Relaxed structures: amorphous Sb27Ge12S49Se12

A learned potential made each cell by melting and quenching, and DFT then relaxed it at 0 K.

A cell of the glass, with its volume free (Ge12S48Sb26Se12), relaxed in r2SCAN+rVV10:
98
Lattice="14.2448 0 0 0 14.2448 0 0 0 14.2448" pbc="T T T"
S 13.031 12.69 0.042
S 13.317 2.009 0.177
Ge 5.357 12.224 0.362
Ge 11.907 0.338 0.548
Sb 4.136 5.136 0.484
Se 5.704 9.931 0.651
S 9.938 11.075 0.935
Sb 3.74 0.783 0.986
S 7.671 6.85 1.122
Sb 8.195 0.233 1.159
Se 10.296 3.936 1.621
S 1.643 0.101 2.169
S 2.139 9.957 2.247
S 5.336 13.54 2.216
Sb 12.783 4.866 2.392
Ge 4.249 9.346 2.416
S 11.275 0.076 2.677
Sb 11.523 11.8 2.704
S 1.224 6.016 2.919
S 4.609 7.213 2.978
S 12.032 7.125 3.107
Sb 8.924 2.368 3.215
Sb 8.748 5.983 3.279
S 7.109 4.151 3.401
S 3.916 2.501 3.562
Ge 2.022 1.361 3.968
Sb 2.491 11.662 4.104
Sb 14.154 7.713 4.226
S 9.622 11.281 4.232
S 0.153 12.445 4.287
S 5.125 10.204 4.369
S 0.363 2.736 4.497
Ge 5.561 8.029 4.818
Se 7.9 7.885 4.929
Sb 1.727 4.762 5.062
Sb 4.896 1.17 5.542
S 2.619 0.162 5.77
S 8.227 0.588 5.803
S 10.812 2.917 5.791
S 11.886 13.54 5.888
S 14.1 6.026 6.056
S 2.03 10.231 6.08
Ge 10.803 11.616 6.105
Sb 7.415 12.553 6.208
Se 12.404 9.914 6.451
S 4.601 7.108 6.574
Sb 0.127 11.71 6.628
S 4.531 3.057 6.991
Sb 10.323 0.877 7.179
Sb 6.7 6.184 7.562
Sb 11.569 4.103 7.848
Se 9.241 11.735 7.88
Se 13.245 2.099 7.976
Se 5.735 13.302 8.072
Sb 4.627 10.943 8.571
S 7.412 8.225 8.726
S 9.449 3.204 8.816
Se 1.65 4.489 8.793
Ge 5.915 2.768 8.936
Sb 2.297 1.972 9.075
S 0.524 9.448 9.253
Se 2.763 12.63 9.325
S 5.638 5.104 9.495
S 3.524 7.635 9.724
S 8.168 0.279 10.4
Ge 13.253 2.124 10.353
Ge 1.184 11.276 10.404
Sb 11.977 10.583 10.458
S 4.193 2.326 10.571
S 13.594 12.463 10.646
Sb 3.119 5.348 10.734
Ge 1.784 8.436 10.828
S 5.696 10.66 10.757
S 11.584 0.766 10.93
S 12.77 4.19 10.976
Sb 6.324 8.249 10.955
S 0.944 1.411 11.128
Sb 9.54 2.172 11.114
S 0.798 6.643 11.594
S 10.373 12.042 11.669
Sb 6.223 0.025 11.922
Se 8.465 9.216 12.237
S 2.073 10.189 12.166
S 9.126 5.498 12.383
S 5.696 4.866 12.796
Se 12.498 9.411 12.755
Sb 11.676 3.512 13.206
S 7.193 12.473 13.336
Ge 11.373 11.367 13.505
S 3.558 13.082 13.617
S 9.984 0.564 13.699
Sb 9.621 7.526 13.723
S 6.769 1.607 13.858
S 2.002 4.341 13.877
Ge 1.309 6.632 14.048
S 3.588 7.375 13.971
Sb 7.67 4.507 14.161
Se 12.767 5.661 14.167

A cell of the glass, with its volume free (Ge12S50Sb28Se12), relaxed in r2SCAN+rVV10:
102
Lattice="14.2083 0 0 0 14.2083 0 0 0 14.2083" pbc="T T T"
S 13.063 1.248 0.024
Sb 1.204 1.973 0.149
S 0.346 4.326 0.147
S 8.868 5.309 0.098
S 11.563 11.79 0.102
Ge 6.745 5.838 0.171
S 11.841 6.719 0.185
Sb 3.366 4.647 0.379
Se 9.237 1.236 0.636
Sb 12.313 3.512 0.842
S 3.913 11.521 0.942
Ge 7.237 0.013 0.972
Sb 5.651 9.643 1.269
Se 8.95 8.946 1.414
Sb 12.373 8.748 1.577
S 3.38 8.526 1.681
Ge 4.089 6.481 2.2
S 6.333 6.688 2.222
Sb 12.242 12.889 2.182
S 13.916 11.084 2.773
Ge 8.945 1.555 3.005
S 13.863 7.383 3.127
S 10.149 11.904 3.133
S 7.205 0.143 3.217
S 12.863 3.544 3.225
S 8.513 3.686 3.429
Sb 1.142 3.295 3.582
Se 6.01 10.637 3.633
Se 0.865 0.655 3.69
S 10.422 6.408 3.862
S 4.104 2.387 4.004
S 10.817 1.098 4.123
Se 3.255 6.003 4.349
Sb 3.244 0.156 4.7
Ge 12.283 7.323 4.684
Sb 2.389 8.597 4.72
Ge 13.342 10.931 4.919
Ge 10.411 13.225 4.897
Sb 10.254 4.279 5.142
S 11.755 9.416 5.341
Sb 5.291 8.729 5.419
Sb 6.588 5.235 5.654
S 12.494 12.841 5.693
Sb 8.114 10.632 5.854
Se 1.302 11.233 5.883
S 0.987 3.702 5.99
S 8.423 8.084 6.073
Sb 4.463 3.28 6.312
S 12.686 6.082 6.505
Se 8.732 13.422 6.471
Sb 0.235 1.474 6.734
Se 5.838 1.145 6.944
S 5.896 10.653 6.911
S 2.491 0.543 7.02
S 8.604 4.639 6.963
S 1.82 7.678 6.979
Se 5.125 6.498 7.46
S 9.781 10.485 8.104
Ge 13.694 7.218 8.178
Sb 1.683 9.894 8.163
Sb 9.266 8.04 8.313
S 13.521 9.42 8.525
Sb 9.839 0.747 8.795
S 11.858 13.462 8.846
S 0.038 2.053 9.175
Sb 5.284 1.326 9.504
S 7.332 2.73 9.471
S 3.918 3.394 9.475
S 0.958 6.128 9.471
S 7.127 8.677 9.534
Sb 11.351 4.145 9.768
S 11.954 6.815 9.75
S 1.328 12.817 9.769
S 8.145 13.489 9.892
Sb 5.973 6.426 9.981
S 4.039 7.896 10.14
Sb 9.656 11.614 10.35
Sb 1.69 3.307 10.59
Sb 13.376 13.602 10.849
S 9.381 5.133 10.864
S 10.549 1.857 11.079
S 12.827 11.171 11.248
S 1.683 9.605 11.378
Sb 13.702 6.442 11.513
Se 4.51 12.177 11.49
Ge 2.128 11.762 11.595
Sb 8.413 3.028 11.666
S 12.844 4.133 11.723
Sb 7.801 9.779 11.707
Se 9.975 8.465 11.976
S 2.2 1.464 12.141
Sb 3.777 8.413 12.515
S 2.726 6.143 12.753
S 6.332 7.31 12.798
Ge 13.454 11.112 13.359
Se 1.037 12.705 13.526
Ge 5.122 12.661 13.74
S 5.656 3.933 14.083
Ge 9.706 7.406 14.141
S 14.186 9.171 14.125
S 5.312 0.653 14.198
S 7.306 12.182 14.197

A cell of the glass, with its volume free (Ge12S48Sb26Se12), relaxed in r2SCAN+rVV10:
98
Lattice="14.2696 0 0 0 14.2696 0 0 0 14.2696" pbc="T T T"
S 1.783 9.667 0.011
S 12.678 10.159 0.331
Ge 13.215 0.011 0.351
S 0.744 13.055 0.785
Sb 9.13 11.08 0.857
Se 13.643 6.526 0.976
Ge 0.009 8.843 1.108
S 7.16 9.551 1.248
Sb 10.177 1.616 1.464
Ge 5.309 5.986 1.474
S 10.432 8.082 1.703
Sb 7.168 13.131 1.699
Se 7.566 5.797 2.172
S 12.376 0.67 2.303
Ge 8.298 8.031 2.357
Se 3.777 13.65 2.817
S 8.569 0.507 2.908
S 4.866 3.026 2.926
Sb 12.685 3.801 3.025
S 10.204 11.572 3.008
Sb 1.767 11.184 3.128
S 10.289 3.364 3.186
S 3.982 6.556 3.174
S 0.378 9.048 3.285
Sb 10.912 9.368 3.79
S 6.992 12.022 3.904
Sb 3.255 1.544 4.239
Ge 4.468 4.716 4.297
S 12.496 5.911 4.382
Ge 4.854 12.237 4.408
S 8.583 8.729 4.478
S 3.714 10.297 4.459
S 0.496 12.233 4.993
S 13.449 2.734 5.147
S 2.626 4.263 5.518
Sb 5.586 1.029 5.915
Sb 1.163 7.166 5.858
Se 6.066 4.958 6.033
S 10.46 0.936 6.108
Ge 12.808 4.608 6.168
S 11.251 11.737 6.511
S 4.822 13.013 6.509
S 1.755 0.988 6.891
Se 11.169 7.974 6.906
Sb 1.672 11.225 6.932
Sb 9.301 13.213 6.948
S 3.331 7.48 7.016
S 0.177 9.201 7.008
Sb 13.733 0.021 7.138
S 10.845 4.45 7.232
Sb 8.606 7.624 7.272
Sb 3.885 5.069 7.513
Se 0.097 5.553 7.692
S 8.43 10.01 7.905
Ge 10.681 10.068 7.9
S 4.757 2.148 7.963
Sb 10.605 2.218 8.219
Ge 3.03 0.901 8.697
Se 0.172 12.418 8.753
Se 13.131 1.933 8.902
S 10.156 13.258 9.316
Sb 1.56 7.986 9.446
S 9.154 6.866 9.635
S 3.896 13.332 9.601
S 7.349 1.17 9.665
S 2.883 10.047 9.729
S 11.621 10.213 9.884
S 5.938 8.478 9.951
Sb 12.26 7.839 10.26
S 2.171 1.867 10.5
Ge 8.956 0.185 10.808
Se 3.033 6.134 10.779
Sb 7.081 11.454 10.828
Ge 7.802 7.92 11.056
Sb 5.99 2.491 11.312
S 0.054 8.718 11.332
Sb 12.501 0.167 11.377
Sb 4.187 9.138 11.626
S 10.481 1.565 11.689
Se 13.623 5.041 11.738
Sb 3.008 14.148 11.756
S 8.571 9.822 11.905
Sb 9.193 4.7 12.119
S 5.161 11.313 12.371
S 8.176 13.108 12.367
S 11.105 7.79 12.456
S 7.583 6.465 12.746
S 5.005 0.849 12.824
Sb 1.415 6.285 12.863
Se 13.786 1.706 13.058
Se 7.689 2.864 13.254
Ge 12.212 6.088 13.324
Sb 0.11 11.335 13.312
Sb 4.613 4.979 13.432
S 11.787 13.025 13.455
S 2.344 4.285 13.983
S 10.636 4.742 14.149
S 4.598 7.415 14.154

A cell of the glass, with its volume free (Ge12S50Sb28Se12), relaxed in r2SCAN+rVV10:
102
Lattice="14.167 0 0 0 14.167 0 0 0 14.167" pbc="T T T"
S 10.91 0.493 0.196
S 4.7 0.259 0.338
Sb 9.812 3.743 0.697
S 11.486 5.611 0.814
S 8.878 8.325 1.001
Se 1.175 0.983 1.088
S 5.274 7.555 1.22
Ge 3.709 5.976 1.442
S 4.551 10.996 1.419
S 7.875 4.994 1.671
Se 4.328 3.718 1.942
S 13.245 12.782 2.249
Sb 1.589 12.179 2.278
S 0.548 3.845 2.35
Sb 11.242 11.118 2.423
S 7.578 12.898 2.367
S 11.958 8.799 2.629
Sb 6.767 10.594 2.567
Sb 0.197 6.249 2.827
Sb 9.16 6.779 2.845
S 1.231 9.887 2.907
S 2.593 6.794 3.203
Sb 12.131 1.804 3.324
Sb 6.423 0.535 3.659
S 4.231 13.614 3.819
S 10.496 3.63 3.878
Sb 2.62 3.671 3.89
S 6.999 7.286 4.014
Sb 2.159 0.77 4.417
Se 10.592 0.015 4.529
Se 9.27 10.236 4.879
Ge 0.467 10.113 4.988
Se 5.499 10.362 4.982
Sb 11.647 8.699 5.159
S 13.472 2.102 5.329
S 12.582 11.014 5.284
S 5.069 2.859 5.469
S 0.148 8.063 5.599
Sb 7.489 4.419 5.661
S 7.221 13.858 5.846
Sb 7.474 8.757 5.924
Sb 11.432 4.486 5.96
S 1.893 11.499 6.049
S 9.48 5.863 6.448
Sb 5.24 12.661 6.607
Sb 11.951 0.365 6.662
S 2.537 0.797 6.883
S 5.981 5.825 6.968
Ge 3.73 2.645 7.183
S 2.439 4.489 7.224
Se 10.592 2.558 7.683
Sb 7.892 2.468 7.857
S 10.023 12.905 7.854
S 2.802 8.392 8.019
Ge 1.943 10.466 8.012
S 11.106 8.941 8.284
Se 13.649 6.008 8.389
Ge 9.268 10.522 8.495
S 14.052 9.955 8.726
S 6.532 12.231 8.682
S 14.126 2.222 8.879
Ge 0.97 4.188 8.855
Ge 6.761 5.887 9.038
Ge 0.808 7.929 8.988
S 4.769 2.363 9.176
S 2.968 11.908 9.331
Sb 10.278 7.082 9.61
S 7.965 4.131 9.675
Se 7.786 7.869 9.824
Sb 5.055 10.742 10.04
Ge 10.379 13.178 10.026
S 4.794 6.171 10.104
Ge 4.222 4.084 10.521
Se 12.677 13.754 10.512
Sb 12.324 2.177 10.653
S 1.997 4.336 10.856
Se 9.883 11.099 10.908
S 9.177 0.641 10.986
S 1.005 7.485 11.125
S 2.285 0.798 11.839
S 10.72 7.884 11.925
Sb 1.349 9.761 11.986
S 4.998 12.254 12.01
S 3.665 8.982 12.44
Sb 5.737 1.177 12.47
S 9.535 4.247 12.509
Sb 11.621 5.651 12.501
Se 5.092 3.699 12.676
S 13.345 2.775 12.81
Se 7.117 9.746 12.939
Sb 8.942 13.694 13.237
Sb 1.599 2.782 13.284
Ge 4.961 10.49 13.448
S 2.531 5.972 13.714
Sb 7.165 7.192 13.817
Ge 2.637 13.998 13.793
Sb 12.709 13.007 13.916
S 7.678 1.532 13.984
S 1.857 11.9 13.974
Sb 0.238 6.703 14.142
S 0.341 9.134 14.13
S 11.238 11.046 14.1

A cell of the glass, with its volume free (Ge12S48Sb26Se12), relaxed in r2SCAN+rVV10:
98
Lattice="13.8874 0 0 0 13.8874 0 0 0 13.8874" pbc="T T T"
Ge 3.323 2.169 0.382
Sb 11.65 0.456 0.966
S 1.018 10.74 1.263
S 7.082 10.849 1.413
Ge 3.216 10.856 1.376
Se 1.855 0.652 1.497
S 9.65 12.903 1.462
Se 10.19 2.487 1.802
Se 4.093 3.736 1.992
S 7.074 7.262 1.98
S 3.926 8.794 1.956
S 6.668 0.922 2.214
Ge 13.036 5.648 2.159
S 0.702 7.209 2.322
Ge 6.097 9.184 2.483
Ge 8.848 0.764 2.635
Sb 12.687 8.821 2.763
S 11.231 6.739 2.886
S 4.209 12.117 2.945
S 13.47 3.601 3.032
S 7.834 4.213 3.129
S 12.616 13.566 3.196
Sb 5.865 2.776 3.682
Sb 3.038 0.758 3.816
Ge 6.996 6.134 3.905
S 10.108 10.576 3.988
Ge 11.022 12.594 4.476
S 6.107 9.57 4.665
S 9.292 0.342 4.805
Sb 3.744 10.448 4.788
Se 4.88 5.816 4.929
S 1.597 13.017 4.905
Ge 0.382 3.958 5.071
S 13.27 9.091 5.094
Se 2.447 2.856 5.408
S 8.379 7.002 5.417
Sb 10.072 5.105 5.458
Sb 6.947 12.682 5.523
S 0.656 6.086 5.585
Sb 13.65 0.549 5.793
Sb 11.018 9.57 6.02
Se 12.208 12.165 6.516
S 12.792 3.405 6.712
S 4.734 11.701 6.722
Se 8.388 3.568 6.754
S 6.513 0.738 7.066
S 2.139 8.771 7.075
Se 8.366 11.437 7.234
S 11.054 6.422 7.304
Sb 6.015 5.971 7.358
Sb 4.093 0.206 7.662
Sb 13.334 5.721 7.703
S 5.822 8.431 7.751
S 0.844 0.437 8.114
S 10.266 0.822 8.161
Ge 3.721 8.067 8.489
Sb 1.948 10.798 8.524
Sb 1.225 2.793 8.586
S 3.764 5.857 8.598
S 9.096 8.282 8.799
Sb 9.564 3.049 9.016
Sb 8.404 13.384 9.011
Se 13.482 10.188 9.392
S 3.558 2.453 9.596
S 4.546 13.055 9.875
S 7.399 2.357 10.033
S 10.14 11.587 10.015
S 3.31 9.473 10.16
Sb 12.515 12.557 10.268
S 13.42 2.99 10.424
Sb 7.297 8.571 10.393
Sb 10.834 8.675 10.544
S 7.213 6.023 10.578
S 11.433 6.244 10.786
Ge 3.534 0.771 11.079
S 1.128 6.438 11.339
Ge 5.097 5.119 11.556
S 1.544 0 11.695
Se 10.346 0.599 12.015
S 7.238 12.381 12.035
S 9.774 3.77 12.238
S 9.012 8.848 12.239
Ge 13.031 6.533 12.314
S 4.623 7.313 12.312
Sb 8.043 2.044 12.447
Sb 0.235 1.987 12.518
Sb 9.743 11.983 12.517
S 12.616 11.989 12.607
Sb 1.076 9.671 12.817
S 4.814 1.142 12.898
S 2.159 3.489 12.907
Sb 8.362 5.641 12.881
Sb 6.267 10.385 13.017
Se 3.87 11.494 13.119
S 12.719 8.548 13.228
S 6.493 4.213 13.408
Sb 2.447 7.059 13.419
Se 12.584 4.771 13.87

A cell of the glass, with its volume free (Ge12S50Sb28Se12), relaxed in r2SCAN+rVV10:
102
Lattice="14.2786 0 0 0 14.2786 0 0 0 14.2786" pbc="T T T"
S 5.831 7.131 0.294
Ge 2.073 11.028 0.643
S 5.257 13.182 0.624
S 2.331 1.112 0.893
Sb 9.73 10.776 0.921
Sb 9.866 3.004 1.09
Sb 8.135 6.533 1.139
S 2.055 5.572 1.234
S 0.274 9.804 1.221
S 7.35 10.4 1.555
S 7.972 1.481 1.652
S 13.791 3.331 1.798
Ge 3.631 13.875 1.935
S 9.714 12.911 2.177
Sb 4.099 6.499 2.463
S 2.328 12.134 2.548
Sb 1.608 2.453 2.836
Se 2.582 8.512 3.018
S 5.922 4.143 3.144
S 9.525 4.112 3.28
Ge 7.712 2.788 3.42
S 11.468 9.461 3.39
S 4.397 0.442 3.814
Sb 11.59 12.842 3.757
Sb 6.759 13.815 3.825
S 11.273 1.028 3.944
Sb 11.029 7.106 3.973
S 6.196 7.958 4.042
S 0.591 0.561 4.067
Ge 4.388 9.245 4.348
S 5.292 11.316 4.465
S 13.399 3.912 4.755
S 2.968 5.45 4.82
Ge 13.149 1.677 4.918
Sb 7.411 10.047 4.873
S 7.497 1.464 5.211
Sb 13.231 9.586 5.197
Sb 4.762 3.703 5.301
S 12.956 7.132 5.515
S 10.218 12.391 5.735
S 9.312 7.299 5.755
S 3.819 8.813 6.517
Ge 3.848 6.568 6.631
S 5.77 5.477 6.744
S 13.677 12.626 6.704
Se 3 13.851 6.652
S 13.117 1.563 7.166
Sb 13.587 3.979 7.214
Sb 11.749 11.105 7.193
Sb 1.367 11.282 7.341
S 2.422 3.097 7.44
Sb 6.349 10.212 7.628
Se 10.961 4.514 7.729
Sb 10.773 7.202 7.78
Se 6.86 13.621 7.955
Sb 5.993 1.769 8.126
Se 14.203 9.219 8.275
Se 2.279 6.633 8.379
Sb 1.856 0.864 8.546
S 8.693 10.46 8.502
Sb 4.478 12.723 8.736
S 5.947 8.421 9.26
S 8.99 6.664 9.382
S 7.92 2.443 9.467
Sb 2.506 4.377 9.583
Se 1.644 12.329 9.739
S 4.152 0.818 9.772
S 4.927 4.14 9.813
Se 13.053 6.12 10.233
S 12.761 2.352 10.307
Sb 8.216 8.855 10.266
Ge 13.551 10.531 10.296
Sb 11.207 4.298 10.527
S 11.492 13.29 10.455
S 11.197 9.7 10.721
Sb 8.168 0.386 10.844
S 5.228 12.123 11.532
Ge 11.742 0.888 11.666
Sb 3.161 10.607 11.829
Ge 10.932 11.564 11.842
Sb 5.544 5.264 11.937
S 0.436 8.998 11.852
S 3.296 6.329 12.117
S 9.779 1.705 12.293
S 6.598 1.164 12.534
Se 1.324 3.227 12.571
Sb 13.809 6.272 12.728
Sb 4.508 14.178 12.746
Se 8.869 11.939 12.934
S 1.78 12.256 13.069
S 12.146 4.4 13.322
Se 8.954 8.054 13.459
S 12.424 11.538 13.536
Se 13.104 0.601 13.589
Ge 2.856 4.728 13.644
Ge 13.446 9.537 13.602
S 4.814 3.708 13.736
Sb 6.709 9.388 13.699
Ge 13.69 2.867 13.92
S 12.196 7.732 13.927
S 8.533 4.618 13.996
S 3.662 9.675 14.154
